Relaxed surfaces of KAg2Au3 (P6/mmm)

Miller indices refer to the conventional cell with roughly a = 5.6 Å, c = 4.6 Å. A slab's termination, or an adsorbate's site, needn't be the most stable one. Unless it was free, the lattice is the bulk crystal's, which may come from another functional.

A (10-11) slab (6 Ag, 9 Au and 3 K atoms), relaxed in r2SCAN with the first 9 atoms held:
18
Lattice="5.6924 0 0 2.8462 6.7194 0 0 0 24.4929" pbc="T T F"
Ag 5.692 5.652 6.553
Au 2.846 1.707 7.18
Ag 2.846 4.419 7.412
K 5.692 3.022 8.564
Au 4.272 6.434 8.775
Au 7.113 6.434 8.775
Ag 2.846 1.897 9.88
Au 2.846 4.654 10.438
Ag 5.692 0.691 10.996
Au 1.426 2.822 12.101
Au 4.267 2.822 12.101
K 5.692 6.184 12.092
Ag 2.846 4.949 13.219
Au 5.692 1.113 13.828
Ag 5.692 3.841 14.335
Au 4.321 6.025 15.27
Au 7.064 6.025 15.27
K 2.846 2.424 15.654

A (10-11) slab (6 Ag, 9 Au and 3 K atoms), relaxed in r2SCAN with the first 11 atoms held:
18
Lattice="5.6924 0 0 2.8462 6.7194 0 0 0 24.4929" pbc="T T F"
K 2.846 2.445 6.329
Au 4.32 6.043 6.711
Au 7.064 6.043 6.711
Ag 5.692 3.858 7.643
Au 5.692 1.129 8.161
Ag 2.846 4.972 8.769
Au 1.423 2.845 9.88
Au 4.269 2.845 9.88
K 5.692 6.205 9.88
Ag 5.692 0.691 10.996
Au 2.846 4.654 11.555
Ag 2.846 1.861 12.039
Au 4.273 6.432 13.208
Au 7.111 6.432 13.208
K 5.692 3.025 13.406
Ag 2.846 4.42 14.571
Au 2.846 1.708 14.758
Ag 5.692 5.657 15.432

A (10-11) slab with CO added as an adsorbate (6 Ag, 9 Au, 1 C, 3 K and 1 O atoms), relaxed in r2SCAN with the first 11 atoms held:
20
Lattice="5.6924 0 0 2.8462 6.7194 0 0 0 24.4929" pbc="T T F"
K 2.846 2.445 6.329
Au 4.32 6.043 6.711
Au 7.064 6.043 6.711
Ag 5.692 3.858 7.643
Au 5.692 1.129 8.161
Ag 2.846 4.972 8.769
Au 1.423 2.845 9.88
Au 4.269 2.845 9.88
K 5.692 6.205 9.88
Ag 5.692 0.691 10.996
Au 2.846 4.654 11.555
Ag 2.847 1.85 12.031
Au 4.266 6.441 13.231
Au 7.118 6.44 13.232
K 5.694 3.08 13.372
Ag 2.849 4.445 14.573
Au 2.848 1.765 14.758
Ag 5.687 5.761 15.469
C 5.715 4.755 17.274
O 5.735 4.038 18.149

A (10-11) slab with CO added as an adsorbate (6 Ag, 9 Au, 1 C, 3 K and 1 O atoms), relaxed in r2SCAN with the first 9 atoms held:
20
Lattice="5.6924 0 0 2.8462 6.7194 0 0 0 24.4929" pbc="T T F"
Ag 5.692 5.652 6.553
Au 2.846 1.707 7.18
Ag 2.846 4.419 7.412
K 5.692 3.022 8.564
Au 4.272 6.434 8.775
Au 7.113 6.434 8.775
Ag 2.846 1.897 9.88
Au 2.846 4.654 10.438
Ag 5.692 0.691 10.996
Au 1.441 2.83 12.126
Au 4.272 2.8 12.095
K 5.708 6.155 12.063
Ag 2.911 4.948 13.237
Au 5.748 1.095 13.829
Ag 5.616 3.836 14.326
Au 6.966 6.046 15.184
Au 4.208 5.969 15.447
K 2.792 2.428 15.788
C 3.798 5.411 17.423
O 3.478 4.412 17.905
